Relaxed structures: Pm-3m Sc3InN(111) on P-3m1 La2O3(0001)

3 cells of Sc3InN(111) on 7 of La2O3(0001), with [11-2] along [5-4-10]; the film is strained by −4.8% and −4.8% in the plane and +2.4% along its normal. The learned potential PET-MAD placed the film on the substrate, for up to three pairs of terminations. DFT then relaxed up to 6 Å on each side of the interface, with the rest of the substrate held and the rest of the film rigid, and the same atoms of each slab alone.

The interface (15 In, 42 La, 15 N, 63 O and 45 Sc atoms), relaxed in r2SCAN+rVV10:
180
Lattice="-1.9621 10.1951 0 -7.8482 -6.7967 0 0 0 43.2" pbc="T T F"
O -7.849 -4.535 6.751
O -5.888 -1.136 6.751
O -1.963 -1.136 6.751
O -7.849 2.262 6.751
O -3.925 2.262 6.751
O -5.887 5.66 6.751
O -1.963 5.66 6.751
La -7.851 -2.271 7.379
La -3.927 -2.271 7.379
La -5.889 1.127 7.379
La -1.965 1.127 7.379
La -7.851 4.525 7.379
La -3.927 4.525 7.379
La -1.965 7.924 7.379
O -7.846 -6.79 8.914
O -5.883 -3.392 8.914
O -7.846 0.007 8.914
O -3.921 0.007 8.914
O -5.883 3.405 8.914
O -1.959 3.405 8.914
O -3.921 6.803 8.914
La -7.851 -4.533 10.408
La -5.889 -1.135 10.408
La -1.965 -1.135 10.408
La -7.851 2.263 10.408
La -3.927 2.263 10.408
La -5.889 5.662 10.408
La -1.965 5.662 10.408
O -7.846 -2.265 11.081
O -3.922 -2.265 11.081
O -5.884 1.134 11.081
O -1.96 1.134 11.081
O -7.846 4.532 11.081
O -3.922 4.532 11.081
O -1.96 7.93 11.081
O -7.848 -4.531 12.847
O -5.886 -1.133 12.847
O -1.962 -1.133 12.847
O -7.848 2.266 12.847
O -3.924 2.266 12.847
O -5.886 5.664 12.847
O -1.962 5.664 12.847
La -7.848 -2.266 13.505
La -3.924 -2.266 13.505
La -5.886 1.133 13.505
La -1.962 1.133 13.505
La -7.848 4.531 13.505
La -3.924 4.531 13.505
La -1.962 7.929 13.505
O -5.886 -3.398 14.996
O -7.848 0 14.996
O -3.924 0 14.996
O 0 0 14.996
O -5.886 3.398 14.996
O -1.962 3.398 14.996
O -3.924 6.797 14.996
La -7.848 -4.531 16.486
La -5.886 -1.133 16.486
La -1.962 -1.133 16.486
La -7.848 2.266 16.486
La -3.924 2.266 16.486
La -5.886 5.664 16.486
La -1.962 5.664 16.486
O -7.848 -2.266 17.145
O -3.924 -2.266 17.145
O -5.886 1.133 17.145
O -1.962 1.133 17.145
O -7.848 4.531 17.145
O -3.924 4.531 17.145
O -1.962 7.929 17.145
O -7.839 -4.55 18.876
O -1.969 -1.211 18.982
O -7.822 2.245 18.989
O -3.984 2.317 18.953
O -1.937 5.736 19.033
O -5.965 -1.13 19.068
O -5.799 5.689 19.067
La -5.836 1.108 19.616
La -1.983 1.129 19.633
La -3.821 4.518 19.616
La -1.942 8.031 19.557
La -7.907 -2.397 19.672
La -3.984 -2.219 19.681
La -7.858 4.569 19.681
O -1.894 3.139 20.922
O -3.842 0.154 21.019
O -5.96 -3.604 21.162
O -7.862 -6.466 21.298
O -6.653 3.69 21.632
O -2.014 7.698 21.864
O -3.389 -2.432 22.033
O -6.386 0.922 21.961
O -3.987 4.751 21.995
O -7.92 -1.814 22.145
La -4.147 2.299 22.439
La -7.989 -4.324 22.565
La -5.746 -1.232 22.65
La -6.066 5.675 22.74
La -1.804 -0.944 22.768
La -8.056 2.231 22.818
La -2.114 5.698 22.993
O -2.195 1.365 23.154
O -7.972 -5.919 24.485
N -5.792 -3.423 24.618
O -6.542 -0.137 24.637
O -4.513 5.718 24.656
N -1.92 7.852 24.69
N -4.09 2.297 24.764
Sc -2.206 1.591 25.231
Sc -7.09 -4.653 25.832
Sc -6.222 -1.771 25.904
Sc -8.134 0.45 25.874
Sc -5.262 1.047 25.858
Sc -4.231 3.993 25.868
Sc -6.147 6.245 25.937
Sc -3.28 6.803 25.931
Sc -2.177 9.591 25.893
In -3.238 -1.116 26.01
In -1.296 4.411 26.026
In -7.105 3.337 26.089
N -0.614 1.093 27.244
N -6.528 -0.065 27.347
N -4.55 5.645 27.364
Sc -1.953 -0.012 28.506
Sc -0.981 2.782 28.501
In -5.865 -3.442 28.598
Sc -7.839 -1.194 28.581
Sc -4.887 -0.608 28.583
Sc -6.846 1.655 28.58
In -3.905 2.226 28.593
Sc -8.812 3.931 28.584
Sc -5.863 4.488 28.586
Sc -2.923 5.057 28.595
Sc -4.88 7.348 28.593
In -1.936 7.892 28.601
N -3.236 -1.155 29.888
N -7.174 3.357 29.895
N -1.284 4.472 29.891
Sc -7.498 -2.872 31.209
Sc -4.555 -2.305 31.209
In -6.517 -0.04 31.209
Sc -3.574 0.527 31.209
In -0.631 1.093 31.209
Sc -8.479 2.226 31.209
Sc -5.536 2.792 31.209
Sc -2.593 3.359 31.209
Sc -7.498 5.058 31.209
In -4.555 5.624 31.209
Sc -1.612 6.191 31.209
Sc -3.574 8.456 31.209
N -5.863 -3.441 32.513
N -3.901 2.223 32.513
N -1.939 7.887 32.513
Sc -7.173 -4.572 33.827
Sc -6.189 -1.738 33.823
In -3.246 -1.174 33.821
Sc -8.15 0.524 33.825
Sc -5.211 1.091 33.827
Sc -2.264 1.657 33.825
In -7.17 3.357 33.821
Sc -4.227 3.926 33.823
In -1.284 4.489 33.821
Sc -6.188 6.188 33.825
Sc -3.249 6.755 33.827
Sc -2.265 9.59 33.823
N -6.517 -0.045 35.125
N -0.631 1.088 35.125
N -4.555 5.619 35.125
In -5.861 -3.441 36.471
Sc -7.799 -1.152 36.456
Sc -4.91 -0.602 36.451
Sc -1.913 -0.019 36.456
Sc -6.836 1.622 36.456
In -3.898 2.223 36.471
Sc -0.95 2.755 36.456
Sc -8.834 3.929 36.451
Sc -5.837 4.512 36.456
Sc -2.948 5.062 36.451
Sc -4.874 7.286 36.456
In -1.937 7.887 36.471

The strained slab of Pm-3m Sc3InN(111) alone (15 In, 15 N and 45 Sc atoms), relaxed in r2SCAN+rVV10:
75
Lattice="-1.9621 10.1951 0 -7.8482 -6.7967 0 0 0 25.6" pbc="T T F"
N -5.849 -3.417 7.039
N -3.887 2.247 7.039
N -1.924 7.91 7.039
Sc -7.15 -4.546 7.933
Sc -6.173 -1.726 7.934
Sc -8.145 0.55 7.934
Sc -5.188 1.118 7.932
Sc -2.259 1.682 7.934
Sc -4.211 3.937 7.934
Sc -6.183 6.214 7.934
Sc -3.226 6.782 7.932
Sc -2.249 9.601 7.934
In -3.231 -1.152 8.152
In -7.155 3.379 8.152
In -1.269 4.512 8.152
N -6.504 -0.019 9.375
N -0.617 1.114 9.375
N -4.542 5.646 9.375
In -5.846 -3.418 10.719
Sc -7.81 -1.152 10.66
Sc -4.868 -0.585 10.662
Sc -1.924 -0.019 10.66
Sc -6.829 1.681 10.659
In -3.885 2.246 10.719
Sc -0.943 2.814 10.659
Sc -8.793 3.946 10.662
Sc -5.848 4.512 10.66
Sc -2.906 5.079 10.662
Sc -4.867 7.345 10.659
In -1.922 7.91 10.719
N -3.232 -1.152 12.004
N -7.156 3.379 12.004
N -1.27 4.512 12.004
Sc -7.483 -2.851 13.308
Sc -4.54 -2.285 13.308
In -6.502 -0.019 13.308
Sc -3.559 0.547 13.308
In -0.616 1.113 13.308
Sc -8.464 2.246 13.308
Sc -5.521 2.813 13.308
Sc -2.578 3.379 13.308
Sc -7.483 5.078 13.308
In -4.54 5.645 13.308
Sc -1.597 6.211 13.308
Sc -3.559 8.477 13.308
N -5.848 -3.421 14.612
N -3.886 2.243 14.612
N -1.924 7.907 14.612
Sc -7.158 -4.552 15.925
Sc -6.174 -1.718 15.922
In -3.231 -1.154 15.919
Sc -8.135 0.545 15.924
Sc -5.196 1.112 15.925
Sc -2.249 1.677 15.924
In -7.155 3.377 15.919
Sc -4.212 3.946 15.922
In -1.269 4.51 15.919
Sc -6.173 6.208 15.924
Sc -3.234 6.776 15.925
Sc -2.25 9.61 15.922
N -6.502 -0.025 17.224
N -0.616 1.108 17.224
N -4.54 5.639 17.224
Sc -4.894 -0.581 18.55
Sc -8.819 3.95 18.55
Sc -2.933 5.082 18.55
In -5.845 -3.421 18.57
Sc -7.784 -1.132 18.554
Sc -1.898 0.001 18.554
Sc -6.821 1.642 18.555
In -3.883 2.243 18.57
Sc -0.935 2.775 18.555
Sc -5.822 4.532 18.554
Sc -4.859 7.306 18.555
In -1.921 7.907 18.57

The interface (15 In, 42 La, 15 N, 63 O and 45 Sc atoms), relaxed in r2SCAN+rVV10:
180
Lattice="-1.9621 10.1951 0 -7.8482 -6.7967 0 0 0 44.8" pbc="T T F"
O -7.849 -4.535 7.195
O -5.888 -1.136 7.195
O -1.963 -1.136 7.195
O -7.849 2.262 7.195
O -3.925 2.262 7.195
O -5.887 5.66 7.195
O -1.963 5.66 7.195
La -7.851 -2.271 7.823
La -3.927 -2.271 7.823
La -5.889 1.127 7.823
La -1.965 1.127 7.823
La -7.851 4.525 7.823
La -3.927 4.525 7.823
La -1.965 7.924 7.823
O -7.846 -6.79 9.358
O -5.883 -3.392 9.358
O -7.846 0.007 9.358
O -3.921 0.007 9.358
O -5.883 3.405 9.358
O -1.959 3.405 9.358
O -3.921 6.803 9.358
La -7.851 -4.533 10.853
La -5.889 -1.135 10.853
La -1.965 -1.135 10.853
La -7.851 2.263 10.853
La -3.927 2.263 10.853
La -5.889 5.662 10.853
La -1.965 5.662 10.853
O -7.846 -2.265 11.526
O -3.922 -2.265 11.526
O -5.884 1.134 11.526
O -1.96 1.134 11.526
O -7.846 4.532 11.526
O -3.922 4.532 11.526
O -1.96 7.93 11.526
O -7.848 -4.531 13.292
O -5.886 -1.133 13.292
O -1.962 -1.133 13.292
O -7.848 2.266 13.292
O -3.924 2.266 13.292
O -5.886 5.664 13.292
O -1.962 5.664 13.292
La -7.848 -2.266 13.95
La -3.924 -2.266 13.95
La -5.886 1.133 13.95
La -1.962 1.133 13.95
La -7.848 4.531 13.95
La -3.924 4.531 13.95
La -1.962 7.929 13.95
O -5.886 -3.398 15.441
O -7.848 0 15.441
O -3.924 0 15.441
O 0 0 15.441
O -5.886 3.398 15.441
O -1.962 3.398 15.441
O -3.924 6.797 15.441
La -7.848 -4.531 16.931
La -5.886 -1.133 16.931
La -1.962 -1.133 16.931
La -7.848 2.266 16.931
La -3.924 2.266 16.931
La -5.886 5.664 16.931
La -1.962 5.664 16.931
O -7.848 -2.266 17.589
O -3.924 -2.266 17.589
O -5.886 1.133 17.589
O -1.962 1.133 17.589
O -7.848 4.531 17.589
O -3.924 4.531 17.589
O -1.962 7.929 17.589
O -1.997 5.67 19.313
O -5.91 -1.128 19.384
O -1.936 -1.143 19.362
O -7.769 2.268 19.368
O -5.878 5.683 19.366
O -7.892 -4.528 19.456
O -3.909 2.32 19.666
La -3.928 -2.247 20.025
La -1.903 7.93 20.024
La -7.897 -2.226 20.054
La -5.886 1.079 20.092
La -1.959 1.064 20.058
La -7.843 4.534 20.06
La -3.933 4.654 20.098
O -3.861 -0.347 21.456
O -8.156 -0.026 21.609
O -9.448 3.176 21.642
O -3.719 6.859 21.64
O -6.098 -3.295 21.725
O -6.116 3.837 21.703
O -1.734 3.939 21.837
O -1.874 1.28 22.516
O -5.835 1.15 22.57
La -1.96 -1.012 22.894
La -3.895 2.292 22.962
La -7.697 2.368 23.033
La -7.909 -4.273 23.091
La -5.746 -1.121 23.094
La -1.95 5.863 23.104
La -5.784 5.678 23.235
O -3.797 -2.233 23.649
O -8.176 -2.237 24.627
O -6.287 3.464 24.805
O -8.879 1.135 24.889
O -3.038 2.355 25.111
Sc -3.618 -2.158 25.78
Sc -8.473 -0.533 26.136
Sc -2.675 0.607 26.15
Sc -1.694 3.547 26.086
In -3.709 5.744 26.122
Sc -2.664 8.529 26.134
In -7.629 -5.638 26.161
Sc -6.654 -2.8 26.152
In -5.599 0.047 26.242
Sc -7.574 2.3 26.24
Sc -4.731 2.962 26.173
Sc -6.717 5.075 26.209
N -2.374 -1.114 27.44
N -8.25 -2.222 27.491
N -6.305 3.438 27.57
Sc -4.042 7.388 28.749
Sc -7.955 -3.939 28.778
In -5.003 -3.366 28.772
Sc -6.969 -1.096 28.822
Sc -4.013 -0.556 28.764
Sc -1.091 0.02 28.798
In -8.93 1.161 28.802
Sc -5.969 1.719 28.806
In -3.033 2.299 28.801
Sc -7.967 3.994 28.813
Sc -4.994 4.564 28.816
Sc -2.067 5.141 28.766
N -7.628 -5.628 30.111
N -5.64 0.027 30.115
N -3.685 5.707 30.105
Sc -6.308 -4.496 31.426
In -8.27 -2.231 31.426
Sc -5.327 -1.664 31.426
In -2.384 -1.098 31.426
Sc -7.289 0.601 31.426
Sc -4.346 1.168 31.426
Sc -1.403 1.734 31.426
Sc -9.251 2.867 31.426
In -6.308 3.433 31.426
Sc -3.365 4 31.426
Sc -5.327 6.265 31.426
Sc -2.384 6.832 31.426
N -4.996 -3.364 32.726
N -8.92 1.167 32.726
N -3.034 2.3 32.726
In -7.614 -5.63 33.996
In -5.652 0.034 33.996
In -3.69 5.698 33.996
Sc -6.636 -2.798 34.069
Sc -3.69 -2.23 34.071
Sc -8.594 -0.534 34.069
Sc -2.708 0.599 34.069
Sc -7.615 2.301 34.071
Sc -4.673 2.866 34.069
Sc -1.728 3.434 34.071
Sc -6.632 5.13 34.069
Sc -2.711 8.53 34.069
N -8.264 -2.231 35.348
N -2.378 -1.099 35.348
N -6.302 3.433 35.348
In -4.997 -3.363 36.523
In -8.921 1.168 36.523
In -3.035 2.301 36.523
Sc -7.939 -3.947 36.787
Sc -6.947 -1.088 36.793
Sc -4.032 -0.524 36.788
Sc -1.061 0.045 36.793
Sc -5.977 1.717 36.787
Sc -7.956 4.007 36.788
Sc -4.985 4.576 36.793
Sc -2.069 5.139 36.788
Sc -4.015 7.381 36.787
N -7.612 -5.626 37.702
N -5.65 0.038 37.702
N -3.688 5.702 37.702

The strained slab of Pm-3m Sc3InN(111) alone (15 In, 15 N and 45 Sc atoms), relaxed in r2SCAN+rVV10:
75
Lattice="-1.9621 10.1951 0 -7.8482 -6.7967 0 0 0 25.6" pbc="T T F"
In -7.496 -5.392 7.035
Sc -6.55 -2.547 6.978
Sc -3.543 -1.971 6.995
Sc -8.468 -0.33 6.995
In -5.534 0.272 7.035
Sc -2.582 0.803 6.995
Sc -7.467 2.56 6.995
Sc -4.588 3.117 6.978
Sc -1.581 3.693 6.995
Sc -6.506 5.334 6.995
In -3.572 5.936 7.035
Sc -2.626 8.78 6.978
N -8.147 -1.994 8.369
N -2.261 -0.861 8.369
N -6.185 3.67 8.369
In -4.876 -3.127 9.627
In -8.8 1.404 9.627
In -2.914 2.537 9.627
Sc -7.818 -3.692 9.663
Sc -6.838 -0.863 9.662
Sc -3.891 -0.297 9.67
Sc -0.952 0.27 9.662
Sc -5.856 1.972 9.662
Sc -7.815 4.235 9.67
Sc -4.876 4.801 9.662
Sc -1.929 5.367 9.67
Sc -3.894 7.636 9.662
N -7.494 -5.392 10.974
N -5.532 0.272 10.974
N -3.57 5.936 10.974
Sc -6.186 -4.259 12.294
In -8.149 -1.994 12.294
Sc -5.205 -1.427 12.294
In -2.262 -0.861 12.294
Sc -7.167 0.839 12.294
Sc -4.224 1.405 12.294
Sc -1.281 1.971 12.294
Sc -9.129 3.104 12.294
In -6.186 3.67 12.294
Sc -3.243 4.237 12.294
Sc -5.205 6.502 12.294
Sc -2.262 7.069 12.294
N -4.875 -3.127 13.594
N -8.799 1.404 13.594
N -2.913 2.537 13.594
In -7.492 -5.393 14.864
Sc -6.514 -2.561 14.937
Sc -3.569 -1.993 14.938
Sc -8.473 -0.297 14.936
In -5.53 0.271 14.864
Sc -2.587 0.836 14.936
Sc -7.493 2.538 14.938
Sc -4.552 3.103 14.937
Sc -1.607 3.671 14.938
Sc -6.511 5.367 14.936
In -3.568 5.935 14.864
Sc -2.59 8.767 14.937
N -8.143 -1.994 16.216
N -2.257 -0.861 16.216
N -6.181 3.67 16.216
In -4.876 -3.126 17.39
In -8.8 1.405 17.39
In -2.914 2.538 17.39
Sc -7.818 -3.71 17.654
Sc -6.826 -0.851 17.66
Sc -3.91 -0.287 17.656
Sc -0.94 0.282 17.66
Sc -5.855 1.954 17.654
Sc -7.834 4.244 17.656
Sc -4.864 4.813 17.66
Sc -1.948 5.377 17.656
Sc -3.893 7.618 17.654
N -7.491 -5.389 18.57
N -5.529 0.275 18.57
N -3.566 5.939 18.57
